Relaxed crystal structures

YTeBr (Pmmn), relaxed in r2SCAN+D4:
{"group": "Pmmn", "origin": 2, "cell": {"a": 4.227, "b": 6.09, "c": 8.206}, "sites": [["Y", "2a", 0.25, 0.25, 0.1478], ["Te", "2b", 0.25, 0.75, 0.1256], ["Br", "2b", 0.25, 0.75, 0.6252]]}

LuSBr (Pmmn), relaxed in r2SCAN+D4:
{"group": "Pmmn", "origin": 2, "cell": {"a": 3.936, "b": 5.259, "c": 8.177}, "sites": [["Lu", "2a", 0.25, 0.25, 0.1335], ["S", "2b", 0.25, 0.75, 0.0887], ["Br", "2b", 0.25, 0.75, 0.6316]]}

LaSBr (P21/c), relaxed in r2SCAN+D4:
{"group": "P2_1/c", "cell": {"a": 7.16, "b": 7.192, "c": 7.015, "beta": 99.42}, "sites": [["La", "4e", 0.3156, 0.0329, 0.2114], ["S", "4e", 0.4516, 0.7579, 0.4921], ["Br", "4e", 0.0871, 0.3889, 0.2826]]}

YSeCl (Pmmn), relaxed in r2SCAN+D4:
{"group": "Pmmn", "origin": 2, "cell": {"a": 4.051, "b": 5.618, "c": 7.631}, "sites": [["Y", "2a", 0.25, 0.25, 0.1554], ["Se", "2b", 0.25, 0.75, 0.1107], ["Cl", "2b", 0.25, 0.75, 0.6181]]}

LuSeF (Pmmn), relaxed in r2SCAN+D4:
{"group": "Pmmn", "origin": 2, "cell": {"a": 3.725, "b": 5.51, "c": 6.69}, "sites": [["Lu", "2a", 0.25, 0.25, 0.1697], ["Se", "2b", 0.25, 0.75, 0.1512], ["F", "2b", 0.25, 0.75, 0.6702]]}

LuSI (Pmmn), relaxed in r2SCAN+D4:
{"group": "Pmmn", "origin": 2, "cell": {"a": 4.064, "b": 5.239, "c": 9.269}, "sites": [["Lu", "2a", 0.25, 0.25, 0.1165], ["S", "2b", 0.25, 0.75, 0.072], ["I", "2b", 0.25, 0.75, 0.6493]]}

LuOI (Pmmn), relaxed in r2SCAN+D4:
{"group": "Pmmn", "origin": 2, "cell": {"a": 3.856, "b": 4.105, "c": 9.762}, "sites": [["Lu", "2a", 0.25, 0.25, 0.0994], ["O", "2b", 0.25, 0.75, 0.021], ["I", "2b", 0.25, 0.75, 0.6683]]}

LuOI (C2/m), relaxed in r2SCAN+D4:
{"group": "C2/m", "cell": {"a": 20.838, "b": 3.977, "c": 7.525, "beta": 106.66}, "sites": [["Lu", "4i", 0.3025, 0, 0.9155], ["Lu", "4i", 0.3017, 0, 0.4174], ["O", "4i", 0.2449, 0, 0.624], ["O", "4i", 0.2458, 0, 0.1185], ["I", "4i", 0.8965, 0, 0.7427], ["I", "4i", 0.4186, 0, 0.2609]]}

LuOI (P4/nmm), relaxed in r2SCAN+D4:
{"group": "P4/nmm", "origin": 2, "cell": {"a": 3.849, "c": 9.293}, "sites": [["Lu", "2c", 0.25, 0.25, 0.1142], ["O", "2a", 0.75, 0.25, 0], ["I", "2c", 0.25, 0.25, 0.6826]]}

LuSeCl (Pmmn), relaxed in r2SCAN+D4:
{"group": "Pmmn", "origin": 2, "cell": {"a": 3.927, "b": 5.518, "c": 7.598}, "sites": [["Lu", "2a", 0.25, 0.25, 0.1491], ["Se", "2b", 0.25, 0.75, 0.1149], ["Cl", "2b", 0.25, 0.75, 0.6261]]}

AcTeBr (Pmmn), relaxed in r2SCAN+D4:
{"group": "Pmmn", "origin": 2, "cell": {"a": 4.785, "b": 6.368, "c": 8.208}, "sites": [["Ac", "2a", 0.25, 0.25, 0.1883], ["Te", "2b", 0.25, 0.75, 0.094], ["Br", "2b", 0.25, 0.75, 0.5745]]}

YSeCl (Pmmn), relaxed in vdW-DF-cx:
{"group": "Pmmn", "origin": 2, "cell": {"a": 4.011, "b": 5.598, "c": 7.556}, "sites": [["Y", "2a", 0.25, 0.25, 0.1564], ["Se", "2b", 0.25, 0.75, 0.1134], ["Cl", "2b", 0.25, 0.75, 0.6144]]}
